Relaxed crystal structures

CoRuP2 (P21/m), relaxed in r2SCAN:
{"group": "P2_1/m", "cell": {"a": 5.193, "b": 3.331, "c": 5.797, "beta": 90.1}, "sites": [["Co", "2e", -0.005, 0.25, 0.2055], ["Ru", "2e", 0.4923, 0.25, 0.295], ["P", "2e", 0.1821, 0.25, 0.5835], ["P", "2e", 0.7017, 0.25, 0.9251]]}

Os2IrP6 (Pnnm), relaxed in r2SCAN:
{"group": "Pnnm", "cell": {"a": 5.09, "b": 5.883, "c": 8.983}, "sites": [["Ir", "2a", 0, 0, 0], ["Os", "4e", 0, 0, 0.3396], ["P", "4g", 0.1639, 0.3755, 0], ["P", "8h", 0.1638, 0.3732, 0.3329]]}

Os12P24H (Pm), no spin, relaxed in r2SCAN:
{"group": "Pm", "cell": {"a": 7.799, "b": 8.888, "c": 7.815, "beta": 98.4}, "sites": [["Os", "1a", 0, 0, 0], ["Os", "1a", 0.4946, 0, 0.4962], ["Os", "1b", 0.4952, 0.5, 0.9981], ["Os", "1b", 0.995, 0.5, 0.4984], ["Os", "2c", 0.4952, 0.1667, 0.9968], ["Os", "2c", 0.4954, 0.3335, 0.4985], ["Os", "2c", 0.9946, 0.1676, 0.4982], ["Os", "2c", 0.9951, 0.3338, 0.9981], ["P", "1a", 0.2251, 0, 0.5931], ["P", "1a", 0.2699, 0, 0.8799], ["P", "1a", 0.7256, 0, 0.103], ["P", "1a", 0.7641, 0, 0.3933], ["P", "1b", 0.1005, 0.5, 0.2308], ["P", "1b", 0.3908, 0.5, 0.2666], ["P", "1b", 0.5999, 0.5, 0.7302], ["P", "1b", 0.8894, 0.5, 0.7655], ["P", "2c", 0.0978, 0.1754, 0.233], ["P", "2c", 0.2271, 0.3342, 0.604], ["P", "2c", 0.2632, 0.3343, 0.8931], ["P", "2c", 0.391, 0.1691, 0.267], ["P", "2c", 0.6003, 0.1666, 0.7292], ["P", "2c", 0.7267, 0.334, 0.103], ["P", "2c", 0.7627, 0.3342, 0.3929], ["P", "2c", 0.89, 0.1685, 0.7663], ["H", "1a", 0.2009, 0, 0.0861]]}

WReCo2P2 (Pmn21), relaxed in r2SCAN:
{"group": "Pmn2_1", "cell": {"a": 3.765, "b": 5.681, "c": 6.642}, "sites": [["W", "2a", 0, 0.7807, 0.168], ["Re", "2a", 0, 0.281, 0.332], ["Co", "2a", 0, 0.8884, 0.5669], ["Co", "2a", 0, 0.3883, 0.9287], ["P", "2a", 0, 0.0097, 0.8769], ["P", "2a", 0, 0.5161, 0.6194]]}

RuOsP (Pnma), relaxed in r2SCAN:
{"group": "Pnma", "cell": {"a": 5.774, "b": 3.888, "c": 7.129}, "sites": [["Os", "4c", 0.0109, 0.25, 0.1464], ["Ru", "4c", 0.1352, 0.25, 0.585], ["P", "4c", 0.2467, 0.25, 0.8876]]}

WRe2Fe2CoP3 (Pnma), relaxed in r2SCAN:
{"group": "Pnma", "cell": {"a": 5.727, "b": 11.246, "c": 6.561}, "sites": [["W", "4c", 0.0286, 0.25, 0.1685], ["Re", "8d", 0.0367, 0.5831, 0.1654], ["Co", "4c", 0.1367, 0.25, 0.5716], ["Fe", "8d", 0.1395, 0.5824, 0.5655], ["P", "4c", 0.2627, 0.25, 0.8812], ["P", "8d", 0.2678, 0.5827, 0.8767]]}

WRe3Fe4P4 (Pmc21), relaxed in r2SCAN:
{"group": "Pmc2_1", "cell": {"a": 7.48, "b": 6.544, "c": 5.729}, "sites": [["W", "2a", 0, 0.9191, 0.031], ["Re", "2b", 0.5, 0.9146, 0.0354], ["Re", "4c", 0.2507, 0.583, 0.97], ["Fe", "2a", 0, 0.3196, 0.1393], ["Fe", "2b", 0.5, 0.3162, 0.1443], ["Fe", "4c", 0.2516, 0.1825, 0.8638], ["P", "2a", 0, 0.6281, 0.2682], ["P", "2b", 0.5, 0.6279, 0.2706], ["P", "4c", 0.2504, 0.8707, 0.7356]]}

CoRuP2 (P63/mmc), relaxed in r2SCAN:
{"group": "P6_3/mmc", "cell": {"a": 3.381, "c": 10.348}, "sites": [["Co", "2a", 0, 0, 0], ["Ru", "2b", 0, 0, 0.25], ["P", "4f", "1/3", "2/3", 0.1131]]}

CoRuP2 (Pmc21), relaxed in r2SCAN:
{"group": "Pmc2_1", "cell": {"a": 3.317, "b": 5.753, "c": 5.23}, "sites": [["Co", "2a", 0, 0.9668, 0], ["Ru", "2b", 0.5, 0.5635, 0.0085], ["P", "2a", 0, 0.3186, 0.1984], ["P", "2b", 0.5, 0.1646, 0.8246]]}

CoRuP2 (P21), relaxed in r2SCAN:
{"group": "P2_1", "cell": {"a": 6.164, "b": 5.762, "c": 6.215, "beta": 114.94}, "sites": [["Co", "2a", 0.0092, 0, 0.2771], ["Co", "2a", 0.2434, 0.5864, 0.4994], ["Ru", "2a", 0.2396, 0.0858, 0.0062], ["Ru", "2a", 0.4905, 0.9892, 0.7372], ["P", "2a", 0.0988, 0.3677, 0.1689], ["P", "2a", 0.1455, 0.2237, 0.5922], ["P", "2a", 0.3326, 0.6986, 0.8983], ["P", "2a", 0.4091, 0.8656, 0.3485]]}
